Relaxed crystal structures

BaCdTe2 (Pnma), relaxed in r2SCAN:
{"group": "Pnma", "cell": {"a": 8.328, "b": 4.647, "c": 15.643}, "sites": [["Ba", "4c", 0.157, 0.25, 0.1431], ["Cd", "4c", 0.6914, 0.75, 0.1192], ["Te", "4c", 0.4323, 0.75, 0.2328], ["Te", "4c", 0.7785, 0.25, 0.0294]]}

BaCd3Te4 (P3121), relaxed in r2SCAN+rVV10:
{"group": "P3_121", "cell": {"a": 7.443, "c": 18.643}, "sites": [["Ba", "3a", 0.5573, 0, "1/3"], ["Cd", "3b", 0.1709, 0, "5/6"], ["Cd", "6c", 0.0585, 0.5655, 0.9215], ["Te", "6c", 0.4401, -0.0321, 0.9364], ["Te", "6c", 0.1156, 0.3388, 0.812]]}

BaCd3Te4 (P3121), relaxed in r2SCAN+rVV10:
{"group": "P3_121", "cell": {"a": 7.48, "c": 18.078}, "sites": [["Ba", "3a", 0.4804, 0, "1/3"], ["Cd", "3b", 0.2679, 0, "5/6"], ["Cd", "6c", 0.8982, 0.3382, 0.913], ["Te", "6c", 0.5227, -0.0129, 0.9453], ["Te", "6c", 0.2105, 0.3413, 0.8302]]}

BaAg2Te2 (P-3m1), relaxed in r2SCAN+rVV10:
{"group": "P-3m1", "cell": {"a": 4.759, "c": 7.842}, "sites": [["Ba", "1a", 0, 0, 0], ["Ag", "2d", "1/3", "2/3", 0.6348], ["Te", "2d", "1/3", "2/3", 0.2635]]}

Ba2Ag2Te3 (R-3m), relaxed in r2SCAN+rVV10:
{"group": "R-3m", "cell": {"a": 4.812, "c": 35.769}, "sites": [["Ba", "6c", 0, 0, 0.3915], ["Ag", "6c", 0, 0, 0.1363], ["Te", "3a", 0, 0, 0], ["Te", "6c", 0, 0, 0.2179]]}

BaAg4Te3 (R-3m), relaxed in r2SCAN+rVV10:
{"group": "R-3m", "cell": {"a": 4.751, "c": 34.844}, "sites": [["Ba", "3b", 0, 0, 0.5], ["Ag", "6c", 0, 0, 0.0837], ["Ag", "6c", 0, 0, 0.3089], ["Te", "3a", 0, 0, 0], ["Te", "6c", 0, 0, 0.2261]]}

BaAg4Te3 (Cm), relaxed in r2SCAN+rVV10:
{"group": "Cm", "cell": {"a": 8.261, "b": 4.777, "c": 11.726, "beta": 103.63}, "sites": [["Ag", "2a", 0, 0, 0], ["Ag", "2a", 0.1274, 0, 0.6936], ["Ag", "2a", 0.2952, 0, 0.1899], ["Ag", "2a", 0.6399, 0, 0.8482], ["Ba", "2a", 0.7127, 0, 0.4344], ["Te", "2a", -0.0161, 0, 0.253], ["Te", "2a", 0.3078, 0, 0.941], ["Te", "2a", 0.4366, 0, 0.6155]]}

BaAg2Te2 (C2/m), relaxed in r2SCAN:
{"group": "C2/m", "cell": {"a": 8.308, "b": 4.803, "c": 7.876, "beta": 93.71}, "sites": [["Ba", "2a", 0, 0, 0], ["Ag", "4i", 0.3611, 0, 0.366], ["Te", "4i", 0.6854, 0, 0.2656]]}

Ba3Ag2Te4 (Cm), relaxed in r2SCAN+rVV10:
{"group": "Cm", "cell": {"a": 8.454, "b": 4.876, "c": 31.859, "beta": 94.81}, "sites": [["Ba", "2a", 0, 0, 0], ["Te", "2a", 0.3566, 0, 0.0633], ["Ag", "2a", 0.6986, 0, 0.0907], ["Ag", "2a", 0.2318, 0, 0.143], ["Te", "2a", 0.6401, 0, 0.1795], ["Ag", "2a", 0.9681, 0, 0.1979], ["Ag", "2a", 0.7732, 0, 0.2679], ["Te", "2a", 0.1115, 0, 0.2875], ["Ba", "2a", 0.4626, 0, 0.3518], ["Te", "2a", 0.816, 0, 0.4167], ["Ba", "2a", 0.1696, 0, 0.4813], ["Te", "2a", 0.5234, 0, 0.5463], ["Ba", "2a", 0.877, 0, 0.611], ["Te", "2a", 0.2308, 0, 0.676], ["Ba", "2a", 0.5845, 0, 0.7407], ["Te", "2a", 0.9382, 0, 0.8058], ["Ba", "2a", 0.2919, 0, 0.8705], ["Te", "2a", 0.6457, 0, 0.9354]]}
